Relaxed point defects in LiSiGe2P3 (Pmc21)

Each is one defect in a periodic cell, named by the atoms that it adds and removes. Nearby atoms may have rearranged, and its site needn't be the most stable one. Unless it was free, the lattice is the bulk crystal's, which may come from another functional.

One interstitial P atom (Ge16Li8P25Si8, charge -1), loosely relaxed in r2SCAN:
57
Lattice="7.1648 7.9694 0 7.1648 -7.9694 0 7.1648 0 -9.8559" pbc="T T T"
Si 10.722 -1.659 -9.728
Si 14.33 -1.683 -9.701
Si 17.938 -1.658 -9.725
Si 14.332 6.358 -9.692
P 7.166 0.438 -8.794
P 10.764 0.401 -8.819
P 14.33 0.375 -8.802
P 17.897 0.401 -8.816
Li 12.568 2.815 -8.787
Li 16.086 2.811 -8.789
Li 12.533 -5.116 -8.699
Li 8.96 2.858 -8.698
P 10.673 -3.289 -8.263
P 10.819 4.683 -8.259
P 14.332 -3.228 -8.106
P 14.33 4.778 -8.115
Ge 8.979 -0.125 -7.363
Ge 12.518 7.842 -7.361
Ge 12.553 -0.17 -7.321
Ge 16.106 -0.169 -7.321
Ge 9.005 -2.614 -6.681
Ge 12.49 5.353 -6.68
Ge 12.498 -2.625 -6.596
Ge 16.159 -2.623 -6.589
P 12.536 -6.087 -6.101
P 8.965 1.884 -6.102
P 12.523 1.92 -6.145
P 16.137 1.921 -6.144
Si 10.738 -6.361 -4.757
P 14.318 -1.803 -4.79
Si 7.169 1.542 -4.763
Si 10.761 1.607 -4.756
Si 14.33 1.851 -4.792
Li 9.021 -2.8 -3.895
P 3.511 -0.45 -3.882
P 7.168 -0.534 -3.949
P 10.825 -0.451 -3.879
Li 12.468 5.169 -3.896
P 14.331 -0.064 -3.699
Li 8.985 5.024 -3.651
Li 12.492 -2.935 -3.637
P 10.789 -4.793 -3.151
P 7.166 -4.585 -3.172
P 10.708 3.177 -3.151
P 7.168 3.037 -3.113
Ge 5.374 -0.006 -2.473
Ge 8.961 -0.006 -2.473
Ge 9.024 -7.748 -2.302
Ge 12.475 0.227 -2.297
Ge 8.98 -5.251 -1.66
Ge 5.393 2.424 -1.671
Ge 8.941 2.421 -1.668
Ge 12.517 2.727 -1.657
P 5.367 -1.992 -1.202
P 8.965 -1.992 -1.201
P 12.565 -1.864 -1.222
P 8.932 6.103 -1.225

One interstitial P atom (Ge16Li8P25Si8, charge -3), loosely relaxed in r2SCAN:
57
Lattice="7.1648 7.9694 0 7.1648 -7.9694 0 7.1648 0 -9.8559" pbc="T T T"
Si 14.282 -1.614 -9.787
Si 14.283 6.347 -9.788
Si 10.707 -1.575 -9.672
Si 17.854 -1.832 -9.574
Li 8.94 2.449 -8.901
Li 12.874 2.554 -8.887
Li 12.435 -5.194 -8.834
P 17.867 0.343 -8.819
Li 16.201 2.806 -8.818
P 7.073 0.359 -8.723
P 10.704 0.448 -8.734
P 14.348 0.363 -8.711
P 14.124 -3.283 -8.369
P 14.439 4.682 -8.363
P 16.387 -3.177 -8.261
P 12.138 4.787 -8.287
P 10.725 -3.142 -8.06
Ge 8.889 -0.13 -7.298
Ge 12.517 -0.1 -7.298
Ge 12.416 7.877 -7.262
Ge 16.168 -0.088 -7.245
Ge 8.84 -2.606 -6.655
Ge 12.595 -2.571 -6.651
P 12.5 -5.941 -6.143
Ge 16.607 -2.276 -6.104
P 8.905 1.948 -6.124
P 12.517 1.969 -6.117
P 16.087 2.037 -6.136
Ge 11.967 5.683 -6.13
Si 10.713 -6.205 -4.785
Si 7.11 1.67 -4.786
Si 10.709 1.653 -4.793
Si 14.31 1.676 -4.777
P 10.71 -0.421 -3.979
P 7.09 -0.388 -3.92
P 14.326 -0.386 -3.921
P 3.546 -0.283 -3.905
Li 8.852 -2.73 -3.813
Li 12.587 -2.726 -3.817
Li 5.404 -2.824 -3.61
Li 8.855 5.119 -3.592
P 7.111 -4.743 -3.156
P 10.711 -4.638 -3.185
P 7.15 3.222 -3.168
P 10.712 3.2 -3.173
Ge 8.923 0.072 -2.495
Ge 12.495 0.073 -2.493
Ge 8.936 -7.781 -2.446
Ge 5.318 0.198 -2.444
Ge 8.924 -5.324 -1.723
Ge 8.944 2.504 -1.711
Ge 12.479 2.504 -1.71
Ge 5.336 2.657 -1.721
P 8.922 -1.882 -1.227
P 12.478 -1.879 -1.224
P 5.293 -1.8 -1.202
P 8.952 6.163 -1.197

One interstitial P atom (Ge16Li8P25Si8, charge +2, atomic moments summing to 0.5 μB), loosely relaxed in r2SCAN:
57
Lattice="7.1648 7.9694 0 7.1648 -7.9694 0 7.1648 0 -9.8559" pbc="T T T"
Si 14.289 -1.546 -9.825
Si 10.739 -1.596 -9.661
Si 17.897 -1.602 -9.664
Si 14.3 6.398 -9.647
P 14.263 0.59 -9.04
P 17.983 0.533 -8.937
P 7.155 0.504 -8.81
P 10.715 0.489 -8.827
Li 12.522 2.894 -8.758
Li 16.033 3.072 -8.826
Li 12.48 -5.14 -8.749
Li 8.952 2.882 -8.662
P 14.285 -3.078 -8.207
P 10.716 -3.142 -8.051
P 14.27 4.862 -8.032
P 10.68 4.911 -7.915
Ge 16.091 0.263 -7.617
Ge 12.565 0.059 -7.458
Ge 5.364 -0.002 -7.356
Ge 8.939 -0.05 -7.349
Ge 15.943 -2.064 -6.924
Ge 12.597 -2.348 -6.701
Ge 8.924 -2.487 -6.572
Ge 12.528 5.56 -6.503
P 12.554 -6.005 -6.059
P 12.525 1.987 -6.12
P 16.142 2.064 -6.136
P 8.945 1.922 -6.049
P 14.752 -2.201 -4.895
Si 10.744 -6.381 -4.767
Si 10.76 1.525 -4.764
Si 14.341 1.739 -4.825
Si 7.163 1.521 -4.707
P 7.156 -0.592 -3.95
P 10.806 -0.6 -4
P 3.532 -0.511 -3.969
P 14.432 -0.305 -3.868
Li 8.99 -2.93 -3.847
Li 12.516 4.999 -3.779
Li 12.535 -3.12 -3.741
Li 9.019 4.713 -3.231
P 10.761 -4.851 -3.139
P 7.172 -4.795 -3.133
P 10.773 2.989 -3.086
P 7.157 2.931 -2.974
Ge 5.338 -0.051 -2.518
Ge 8.991 -0.12 -2.528
Ge 12.51 -0.065 -2.451
Ge 1.893 0.092 -2.37
Ge 12.58 2.402 -1.662
Ge 8.985 -5.407 -1.646
Ge 8.994 2.244 -1.609
Ge 5.313 2.331 -1.616
P 5.315 -2.006 -1.21
P 8.967 -2.038 -1.179
P 12.535 -2.034 -1.137
P 8.934 6.059 -1.121

One interstitial P atom (Ge16Li8P25Si8, charge -2, atomic moments summing to 0.4 μB), relaxed in r2SCAN:
57
Lattice="7.1648 7.9694 0 7.1648 -7.9694 0 7.1648 0 -9.8559" pbc="T T T"
Si 14.298 -1.605 -9.816
Si 14.283 6.363 -9.816
Si 10.708 -1.578 -9.671
Si 17.869 -1.854 -9.541
Li 8.859 2.436 -8.902
Li 12.825 2.506 -8.908
Li 12.446 -5.208 -8.843
P 17.872 0.327 -8.815
P 10.708 0.452 -8.755
Li 16.184 2.78 -8.838
P 7.068 0.367 -8.739
P 14.356 0.366 -8.735
P 14.179 -3.292 -8.41
P 14.391 4.676 -8.407
P 16.404 -3.226 -8.184
P 12.154 4.734 -8.19
P 10.714 -3.153 -8.073
Ge 8.893 -0.123 -7.309
Ge 12.524 -0.105 -7.311
Ge 16.163 -0.064 -7.241
Ge 12.422 7.899 -7.248
Ge 8.814 -2.601 -6.66
Ge 12.611 -2.584 -6.661
P 12.503 -5.933 -6.134
Ge 16.601 -2.236 -6.064
P 8.898 1.939 -6.125
P 12.527 1.952 -6.122
P 16.085 2.043 -6.13
Ge 11.968 5.727 -6.072
Si 10.712 -6.202 -4.778
Si 7.113 1.663 -4.777
Si 10.712 1.656 -4.806
Si 14.31 1.666 -4.772
P 10.713 -0.414 -3.99
P 7.097 -0.389 -3.907
P 14.327 -0.388 -3.907
P 3.549 -0.277 -3.893
Li 8.846 -2.739 -3.818
Li 12.586 -2.736 -3.82
Li 5.419 -2.839 -3.594
Li 8.846 5.117 -3.586
P 7.109 -4.745 -3.161
P 10.712 -4.632 -3.183
P 7.151 3.221 -3.166
P 10.712 3.207 -3.191
Ge 8.942 0.086 -2.495
Ge 12.483 0.089 -2.495
Ge 8.936 -7.761 -2.442
Ge 5.325 0.211 -2.44
Ge 8.922 -5.3 -1.719
Ge 8.952 2.52 -1.718
Ge 12.472 2.523 -1.716
Ge 5.337 2.673 -1.72
P 8.954 -1.881 -1.241
P 12.463 -1.877 -1.239
P 5.296 -1.799 -1.215
P 8.957 6.168 -1.213

Li in place of one Ge atom (Ge15Li9P24Si8, charge +1), relaxed in r2SCAN:
56
Lattice="7.1648 7.9694 0 7.1648 -7.9694 0 7.1648 0 -9.8559" pbc="T T T"
Si 14.288 -1.707 -9.691
Si 17.895 -1.513 -9.721
Si 14.287 6.409 -9.657
Si 10.75 -1.588 -9.647
Li 12.423 -5.151 -8.874
P 17.948 0.582 -8.887
P 7.172 0.524 -8.849
P 10.792 0.482 -8.795
P 14.368 0.337 -8.73
Li 16.115 2.846 -8.738
Li 12.562 2.878 -8.68
Li 16.154 -4.926 -8.646
P 14.129 -3.354 -8.245
P 10.714 4.977 -8.067
P 10.671 -3.143 -8.033
P 14.292 4.866 -8.035
Ge 12.547 -7.928 -7.39
Ge 8.953 0.013 -7.381
Ge 12.551 -0.106 -7.299
Ge 16.265 -0.011 -7.342
Ge 12.529 -2.596 -6.604
Li 15.78 -2.601 -6.611
Ge 8.896 -2.411 -6.564
Ge 12.439 5.586 -6.57
P 12.537 -5.963 -6.083
P 12.538 1.918 -6.086
P 8.953 1.99 -6.077
P 16.133 1.998 -6.1
Si 10.739 1.586 -4.752
Si 14.348 1.613 -4.762
Si 10.75 -6.303 -4.742
Si 7.157 1.624 -4.749
P 7.136 -0.46 -3.916
P 10.729 -0.496 -3.929
P 14.378 -0.479 -3.937
P 3.556 -0.429 -3.924
Li 5.389 -2.912 -3.78
Li 8.973 -2.874 -3.801
Li 12.504 -2.893 -3.809
Li 8.969 4.969 -3.297
P 7.174 -4.804 -3.154
P 10.752 -4.77 -3.12
P 10.744 3.117 -3.127
P 7.171 3.156 -3.12
Ge 8.938 0.013 -2.461
Ge 12.552 0.023 -2.497
Ge 5.343 0.052 -2.451
Ge 8.953 -7.89 -2.42
Ge 8.959 -5.417 -1.655
Ge 8.955 2.438 -1.654
Ge 5.368 2.51 -1.666
Ge 12.559 2.466 -1.706
P 8.942 -1.958 -1.18
P 5.334 -1.931 -1.194
P 12.53 -1.933 -1.184
P 8.939 6.085 -1.104

Li in place of one Ge atom (Ge15Li9P24Si8, charge -3), relaxed in r2SCAN:
56
Lattice="7.1648 7.9694 0 7.1648 -7.9694 0 7.1648 0 -9.8559" pbc="T T T"
Si 10.739 -1.626 -9.679
Si 14.336 6.344 -9.68
Si 14.321 -1.53 -9.639
Si 17.918 -1.531 -9.639
P 14.246 0.554 -8.95
P 17.994 0.553 -8.951
P 7.214 0.43 -8.785
P 10.695 0.429 -8.783
Li 12.54 -5.139 -8.744
Li 16.121 2.519 -8.653
Li 12.532 2.829 -8.745
Li 8.96 2.925 -8.608
P 10.76 -3.194 -8.088
P 14.344 -3.136 -8.078
P 10.734 4.834 -8.076
P 14.317 4.772 -8.092
Ge 12.592 -0.039 -7.438
Ge 19.649 -0.039 -7.438
Li 16.121 0.054 -7.443
Ge 8.953 -0.156 -7.294
Ge 8.953 -2.64 -6.588
Ge 12.562 -2.486 -6.631
Ge 16.12 -2.399 -6.617
Ge 12.521 5.483 -6.633
P 12.525 -6.054 -6.094
P 8.957 1.912 -6.091
P 12.554 1.915 -6.094
P 16.12 2.046 -6.06
Si 10.693 -6.339 -4.776
Si 7.151 1.6 -4.754
Si 10.762 1.599 -4.755
Si 14.385 1.632 -4.773
P 7.157 -0.454 -3.859
P 10.755 -0.455 -3.861
P 3.583 -0.444 -3.892
P 14.328 -0.445 -3.893
Li 8.955 5.071 -3.949
Li 8.955 -2.958 -3.804
Li 5.337 -2.842 -3.826
Li 12.576 -2.844 -3.825
P 7.139 -4.805 -3.134
P 10.775 -4.806 -3.138
P 7.147 3.157 -3.138
P 10.767 3.158 -3.141
Ge 8.955 -7.914 -2.435
Ge 5.349 0.056 -2.388
Ge 8.957 0.058 -2.4
Ge 12.562 0.055 -2.39
Ge 8.959 -5.436 -1.675
Ge 8.959 2.532 -1.675
Ge 5.37 2.518 -1.636
Ge 12.54 2.517 -1.637
P 5.363 -1.963 -1.173
P 12.547 -1.964 -1.173
P 8.955 6.017 -1.182
P 8.955 -1.919 -1.137

Li in place of one Ge atom (Ge15Li9P24Si8, charge -2, atomic moments summing to 0.4 μB), relaxed in r2SCAN:
56
Lattice="7.1648 7.9694 0 7.1648 -7.9694 0 7.1648 0 -9.8559" pbc="T T T"
Si 10.748 -1.615 -9.682
Si 14.333 -1.529 -9.666
Si 17.908 -1.529 -9.665
Si 14.328 6.355 -9.682
P 14.287 0.515 -8.882
P 17.953 0.514 -8.88
P 7.192 0.449 -8.804
P 10.718 0.448 -8.803
Li 12.6 2.803 -8.75
Li 12.476 -5.165 -8.749
Li 8.958 2.865 -8.697
Li 16.12 2.497 -8.649
P 10.75 -3.172 -8.08
P 14.304 -3.174 -8.134
P 10.777 4.795 -8.133
P 14.329 4.796 -8.082
Ge 12.582 -0.043 -7.422
Ge 19.659 -0.042 -7.421
Ge 8.954 -0.123 -7.344
Li 16.119 -0.01 -7.327
Ge 16.122 -2.719 -6.635
Ge 8.956 -2.586 -6.584
Ge 12.554 -2.488 -6.631
Ge 12.529 5.483 -6.631
P 12.521 -6.048 -6.097
P 8.956 1.898 -6.094
P 12.554 1.919 -6.097
P 16.119 2.062 -6.047
Si 10.696 -6.317 -4.767
Si 7.144 1.606 -4.757
Si 10.767 1.605 -4.757
Si 14.379 1.652 -4.765
P 7.152 -0.451 -3.874
P 10.759 -0.451 -3.874
P 3.577 -0.421 -3.882
P 14.333 -0.422 -3.882
Li 8.954 -2.944 -3.815
Li 5.359 -2.837 -3.828
Li 12.553 -2.837 -3.828
Li 8.956 5.137 -3.827
P 7.16 3.172 -3.152
P 10.754 3.172 -3.152
P 7.134 -4.789 -3.124
P 10.778 -4.787 -3.128
Ge 8.955 -7.885 -2.414
Ge 5.357 0.07 -2.394
Ge 8.956 0.072 -2.424
Ge 12.553 0.068 -2.394
Ge 8.958 -5.404 -1.671
Ge 8.959 2.536 -1.674
Ge 5.386 2.548 -1.645
Ge 12.525 2.546 -1.643
P 5.371 -1.957 -1.176
P 12.54 -1.958 -1.175
P 8.955 -1.91 -1.165
P 8.956 6.039 -1.178

Li in place of one Si atom (Ge16Li9P24Si7, charge +1), loosely relaxed in r2SCAN:
56
Lattice="7.1648 7.9694 0 7.1648 -7.9694 0 7.1648 0 -9.8559" pbc="T T T"
Si 10.777 -1.658 -9.779
Si 17.915 -1.64 -9.697
Si 14.353 6.36 -9.649
Li 14.276 -1.634 -9.489
P 14.334 0.757 -9.016
P 10.711 0.451 -8.918
P 17.954 0.479 -8.896
P 7.171 0.472 -8.816
Li 12.515 -5.131 -8.686
Li 9.025 2.842 -8.687
Li 12.698 2.936 -8.682
Li 15.989 2.908 -8.678
P 10.778 -3.154 -8.099
P 10.764 4.857 -7.993
P 14.357 4.853 -8.001
P 14.406 -3.348 -7.644
Ge 16.052 0.133 -7.567
Ge 12.616 0.161 -7.601
Ge 8.979 -0.066 -7.38
Ge 12.535 7.919 -7.372
Ge 12.594 -2.266 -6.847
Ge 9.022 -2.489 -6.571
Ge 16.163 -2.241 -6.622
Ge 12.568 5.506 -6.542
P 12.534 -6.056 -6.078
P 8.964 1.909 -6.078
P 12.507 1.936 -6.073
P 16.108 1.979 -6.097
Si 10.723 -6.399 -4.772
Si 14.319 1.583 -4.776
Si 7.167 1.554 -4.743
Si 10.725 1.554 -4.729
P 3.53 -0.517 -3.961
P 7.171 -0.507 -3.856
P 14.292 -0.492 -3.899
Li 9.019 -2.851 -3.781
P 10.716 -0.487 -3.791
Li 8.968 5.132 -3.772
Li 12.49 5.097 -3.795
Li 12.516 -2.814 -3.742
P 7.165 -4.783 -3.209
P 10.748 -4.826 -3.174
P 7.147 3.138 -3.157
P 10.723 3.161 -3.175
Ge 5.313 -0.141 -2.45
Ge 16.095 -0.002 -2.45
Ge 12.528 0.029 -2.371
Ge 8.895 -0.075 -2.276
Ge 5.345 2.365 -1.776
Ge 8.934 -5.449 -1.733
Ge 8.942 2.489 -1.708
Ge 12.539 2.596 -1.73
P 5.347 -2.094 -1.212
P 9.033 -2.124 -1.156
P 8.928 5.974 -1.172
P 12.575 -2.002 -1.123

Li in place of one Si atom (Ge16Li9P24Si7, charge +3), loosely relaxed in r2SCAN:
56
Lattice="7.1648 7.9694 0 7.1648 -7.9694 0 7.1648 0 -9.8559" pbc="T T T"
Si 10.741 -1.565 -9.769
Si 17.925 -1.565 -9.771
Li 14.345 -1.563 -9.592
Si 14.333 6.474 -9.627
P 14.331 0.917 -9.105
P 10.691 0.574 -8.94
P 17.975 0.574 -8.942
Li 12.421 -5.122 -8.751
P 7.166 0.592 -8.808
Li 9.078 2.859 -8.747
Li 12.766 3.103 -8.742
Li 15.898 3.101 -8.742
P 10.748 -3.065 -8.073
P 10.76 4.907 -8.073
P 14.337 4.977 -7.983
Ge 16.065 0.434 -7.65
Ge 12.597 0.433 -7.644
Ge 12.535 -7.914 -7.371
Ge 8.964 0.057 -7.372
P 14.338 -3.4 -7.307
Ge 12.605 -2.007 -7.229
Ge 16.068 -2.003 -7.22
Ge 8.972 -2.352 -6.507
Ge 12.537 5.615 -6.505
P 12.528 -5.993 -6.012
P 8.964 1.98 -6.012
P 12.521 2.08 -6.005
P 16.136 2.078 -6.008
Si 10.751 -6.457 -4.724
Si 7.164 1.506 -4.713
Si 10.739 1.521 -4.719
Si 14.329 1.574 -4.739
P 3.53 -0.602 -3.985
P 7.166 -0.615 -3.957
P 10.797 -0.594 -3.982
P 14.327 -0.55 -3.983
Li 9.015 -3.039 -3.7
Li 12.479 4.932 -3.697
Li 12.538 -3.066 -3.411
Li 8.948 4.904 -3.405
P 10.761 -4.951 -3.064
P 7.16 -4.867 -3.105
P 10.724 3.027 -3.057
P 7.16 2.991 -3.019
Ge 5.346 -0.304 -2.493
Ge 8.984 -0.302 -2.49
Ge 12.562 -0.052 -2.494
Ge 16.094 -0.052 -2.494
Ge 5.352 2.111 -1.761
Ge 8.965 2.113 -1.762
Ge 8.923 -5.597 -1.666
Ge 12.562 2.369 -1.665
P 5.312 -2.152 -1.121
P 9.025 -2.153 -1.122
P 12.603 -1.964 -1.107
P 8.899 6.005 -1.106

Li in place of one Si atom (Ge16Li9P24Si7, charge -1), relaxed in r2SCAN:
56
Lattice="7.1648 7.9694 0 7.1648 -7.9694 0 7.1648 0 -9.8559" pbc="T T T"
Si 10.757 -1.635 -9.775
Si 17.895 -1.635 -9.755
Si 14.33 6.389 -9.667
Li 14.31 -1.612 -9.573
P 14.338 0.764 -9.019
P 10.709 0.471 -8.918
P 17.946 0.47 -8.904
P 7.166 0.484 -8.804
Li 12.527 -5.083 -8.674
Li 8.994 2.884 -8.671
Li 12.708 2.926 -8.725
Li 15.962 2.909 -8.723
P 10.761 -3.116 -8.076
P 10.745 4.856 -8.053
P 14.333 4.872 -8.029
P 14.343 -3.306 -7.689
Ge 16.038 0.136 -7.58
Ge 12.622 0.151 -7.603
Ge 8.981 -0.061 -7.378
Ge 12.518 7.907 -7.375
Ge 12.556 -2.237 -6.765
Ge 16.124 -2.247 -6.706
Ge 8.98 -2.481 -6.568
Ge 12.527 5.49 -6.556
P 12.532 -6.079 -6.066
P 8.967 1.889 -6.066
P 12.526 1.944 -6.084
P 16.129 1.953 -6.085
Si 14.329 1.58 -4.773
Si 10.737 -6.422 -4.747
Si 7.167 1.522 -4.728
Si 10.756 1.539 -4.743
P 3.556 -0.515 -3.903
P 7.167 -0.542 -3.87
P 10.774 -0.524 -3.895
P 14.325 -0.496 -3.901
Li 9.033 -2.868 -3.744
Li 12.526 -2.858 -3.722
Li 8.972 5.105 -3.74
Li 12.449 5.096 -3.744
P 10.768 -4.854 -3.156
P 7.166 -4.801 -3.192
P 10.729 3.111 -3.156
P 7.165 3.083 -3.127
Ge 8.95 -7.939 -2.427
Ge 5.359 -0.087 -2.392
Ge 8.97 -0.087 -2.383
Ge 12.541 0.029 -2.418
Ge 8.949 -5.421 -1.694
Ge 5.363 2.404 -1.67
Ge 8.966 2.41 -1.67
Ge 12.549 2.548 -1.694
P 5.314 -2.07 -1.194
P 9.004 -2.069 -1.174
P 8.913 6.002 -1.16
P 12.573 -1.969 -1.146

Li in place of one Si atom (Ge16Li9P24Si7, charge -3), relaxed in r2SCAN:
56
Lattice="7.1648 7.9694 0 7.1648 -7.9694 0 7.1648 0 -9.8559" pbc="T T T"
Si 10.776 -1.639 -9.759
Si 17.888 -1.64 -9.756
Li 14.336 -1.614 -9.723
Si 14.325 6.396 -9.679
P 10.767 0.444 -8.874
P 17.894 0.443 -8.871
P 14.33 0.654 -8.866
P 7.166 0.49 -8.815
Li 12.627 -5.007 -8.652
Li 16.033 -5.01 -8.651
Li 12.731 2.807 -8.678
Li 15.93 2.806 -8.677
P 10.749 -3.141 -8.087
P 10.745 4.827 -8.084
P 14.333 -3.223 -7.965
P 14.33 4.879 -8.041
Ge 8.995 -0.054 -7.393
Ge 12.62 -0.048 -7.448
Ge 16.04 -0.05 -7.446
Ge 12.503 7.918 -7.392
Ge 8.99 -2.489 -6.588
Ge 12.568 -2.523 -6.59
Ge 16.095 -2.525 -6.582
Ge 12.504 5.484 -6.59
P 12.525 -6.057 -6.08
P 8.974 1.909 -6.08
P 12.528 1.938 -6.102
P 16.131 1.936 -6.101
Si 14.33 1.625 -4.777
Si 10.727 -6.376 -4.749
Si 7.167 1.569 -4.744
Si 10.77 1.592 -4.747
P 3.559 -0.456 -3.902
P 7.167 -0.488 -3.878
P 10.772 -0.459 -3.903
P 14.33 -0.44 -3.896
Li 9.084 -2.836 -3.759
Li 12.497 -2.846 -3.82
Li 8.999 5.124 -3.814
Li 12.413 5.135 -3.759
P 7.166 -4.768 -3.179
P 10.775 -4.823 -3.145
P 7.166 3.127 -3.14
P 10.723 3.147 -3.143
Ge 8.95 -7.897 -2.417
Ge 5.354 -0.038 -2.394
Ge 8.979 -0.04 -2.392
Ge 12.544 0.073 -2.418
Ge 8.956 -5.387 -1.676
Ge 5.382 2.454 -1.661
Ge 8.949 2.451 -1.662
Ge 12.543 2.583 -1.676
P 5.291 -2.042 -1.252
P 9.043 -2.045 -1.25
P 12.574 -1.938 -1.169
P 8.917 6.033 -1.161

Li in place of one Si atom (Ge16Li9P24Si7, charge +2, atomic moments summing to 0.6 μB), relaxed in r2SCAN:
56
Lattice="7.1648 7.9694 0 7.1648 -7.9694 0 7.1648 0 -9.8559" pbc="T T T"
Si 10.746 -1.584 -9.77
Si 17.913 -1.583 -9.768
Si 14.33 6.451 -9.635
Li 14.333 -1.642 -9.543
P 14.331 0.84 -9.092
P 10.685 0.533 -8.923
P 17.972 0.532 -8.916
Li 12.412 -5.167 -8.756
P 7.165 0.55 -8.794
Li 9.08 2.806 -8.753
Li 12.77 3.04 -8.806
Li 15.885 3.037 -8.808
P 10.747 -3.1 -8.089
P 10.742 4.873 -8.085
P 14.33 4.929 -8.009
Ge 12.602 0.382 -7.631
Ge 16.055 0.382 -7.625
Ge 5.366 0 -7.356
Ge 8.965 0.002 -7.358
P 14.327 -3.423 -7.308
Ge 12.574 -2.044 -7.159
Ge 16.078 -2.042 -7.148
Ge 8.961 -2.412 -6.518
Ge 12.533 5.555 -6.518
P 12.524 -6.025 -6.036
P 8.973 1.945 -6.038
P 12.53 2.051 -6.027
P 16.133 2.053 -6.023
Si 10.749 -6.442 -4.727
Si 7.167 1.525 -4.728
Si 10.749 1.529 -4.73
Si 14.331 1.583 -4.738
P 3.537 -0.573 -3.955
P 10.798 -0.572 -3.959
P 14.332 -0.53 -3.958
P 7.167 -0.573 -3.927
Li 9.017 -2.981 -3.69
Li 12.488 4.989 -3.69
Li 12.549 -3.021 -3.442
Li 8.95 4.948 -3.445
P 10.757 -4.915 -3.101
P 7.17 -4.84 -3.126
P 7.169 3.027 -3.068
P 10.741 3.057 -3.105
Ge 5.353 -0.207 -2.454
Ge 8.983 -0.208 -2.456
Ge 12.563 -0.014 -2.473
Ge 16.1 -0.017 -2.472
Ge 8.933 -5.541 -1.664
Ge 5.355 2.24 -1.723
Ge 8.983 2.237 -1.723
Ge 12.566 2.434 -1.669
P 9.017 -2.114 -1.15
P 5.316 -2.112 -1.146
P 12.593 -1.952 -1.118
P 8.902 6.016 -1.12

Li in place of one Si atom (Ge16Li9P24Si7, charge -2, atomic moments summing to 0.5 μB), relaxed in r2SCAN:
56
Lattice="7.1648 7.9694 0 7.1648 -7.9694 0 7.1648 0 -9.8559" pbc="T T T"
Si 10.76 -1.637 -9.766
Si 17.899 -1.638 -9.765
Si 14.33 6.387 -9.678
Li 14.33 -1.609 -9.633
P 10.734 0.453 -8.89
P 17.929 0.453 -8.892
P 14.333 0.719 -8.938
P 7.165 0.479 -8.807
Li 12.563 -5.049 -8.666
Li 12.722 2.85 -8.696
Li 8.932 2.92 -8.665
Li 15.939 2.851 -8.696
P 10.75 -3.125 -8.083
P 10.745 4.844 -8.081
P 14.329 4.87 -8.039
P 14.33 -3.307 -7.813
Ge 12.62 0.033 -7.528
Ge 16.046 0.031 -7.528
Ge 8.984 -0.065 -7.381
Ge 12.512 7.905 -7.381
Ge 8.981 -2.491 -6.581
Ge 12.537 -2.378 -6.644
Ge 16.122 -2.379 -6.643
Ge 12.514 5.479 -6.577
P 12.531 -6.075 -6.075
P 8.965 1.895 -6.075
P 12.527 1.924 -6.097
P 16.133 1.923 -6.099
Si 14.331 1.597 -4.777
Si 10.735 -6.403 -4.748
Si 7.166 1.544 -4.733
Si 10.76 1.567 -4.747
P 3.566 -0.485 -3.891
P 7.165 -0.509 -3.856
P 10.765 -0.485 -3.891
P 14.331 -0.465 -3.896
Li 12.509 -2.842 -3.8
Li 8.988 5.127 -3.8
Li 9.069 -2.845 -3.75
Li 12.429 5.125 -3.748
P 7.167 -4.783 -3.193
P 10.773 -4.834 -3.157
P 10.727 3.135 -3.156
P 7.167 3.116 -3.143
Ge 8.951 -7.911 -2.419
Ge 5.356 -0.048 -2.375
Ge 8.974 -0.05 -2.375
Ge 12.545 0.059 -2.419
Ge 8.953 -5.397 -1.69
Ge 5.377 2.452 -1.665
Ge 8.957 2.45 -1.666
Ge 12.548 2.573 -1.689
P 5.309 -2.051 -1.207
P 9.021 -2.054 -1.208
P 12.578 -1.95 -1.168
P 8.916 6.017 -1.168

Li in place of one P atom (Ge16Li9P23Si8, charge +2), loosely relaxed in r2SCAN:
56
Lattice="7.1648 7.9694 0 7.1648 -7.9694 0 7.1648 0 -9.8559" pbc="T T T"
Si 10.722 -1.576 -9.8
Si 14.137 -1.512 -9.655
Si 14.313 6.397 -9.709
Si 17.843 -1.571 -9.647
P 14.363 0.645 -8.967
Li 12.25 -5.279 -8.89
P 7.174 0.509 -8.868
P 10.743 0.504 -8.93
P 17.916 0.517 -8.847
Li 9.299 2.754 -8.843
Li 12.677 2.961 -8.774
Li 16.098 2.954 -8.838
P 10.925 -3.104 -8.189
P 14.405 4.863 -8.09
P 10.66 4.936 -7.942
Ge 12.581 0.096 -7.518
Ge 13.12 -2.339 -7.434
Ge 8.982 -0.052 -7.44
Ge 16.089 0.132 -7.427
Ge 12.56 7.935 -7.408
Ge 9.114 -2.475 -6.61
Ge 12.634 5.509 -6.557
Ge 16.365 -2.094 -6.272
P 12.558 -6.044 -6.105
P 8.926 1.9 -6.111
P 12.485 1.955 -6.106
P 16.047 2.07 -6.131
Li 14.41 -4.034 -5.862
Si 10.691 -6.31 -4.834
Si 7.161 1.456 -4.766
Si 10.709 1.564 -4.76
Si 14.279 1.612 -4.769
P 3.473 -0.473 -4.108
P 7.171 -0.586 -3.925
P 10.707 -0.505 -3.873
P 14.24 -0.485 -3.943
Li 8.909 -2.874 -3.788
Li 12.588 5.011 -3.824
Li 12.394 -2.824 -3.611
Li 9.002 5.01 -3.591
P 10.712 -4.807 -3.194
P 7.146 3.1 -3.241
P 10.738 3.14 -3.181
P 7.139 -4.823 -3.144
Ge 5.306 -0.007 -2.608
Ge 16.065 0.021 -2.542
Ge 8.909 -0.008 -2.388
Ge 12.493 0.055 -2.419
Ge 5.337 2.444 -1.773
Ge 8.942 -5.502 -1.721
Ge 8.939 2.507 -1.715
Ge 12.513 2.515 -1.692
P 5.318 -1.918 -1.284
P 8.909 6.031 -1.226
P 8.844 -1.991 -1.057
P 12.479 -1.943 -1.133
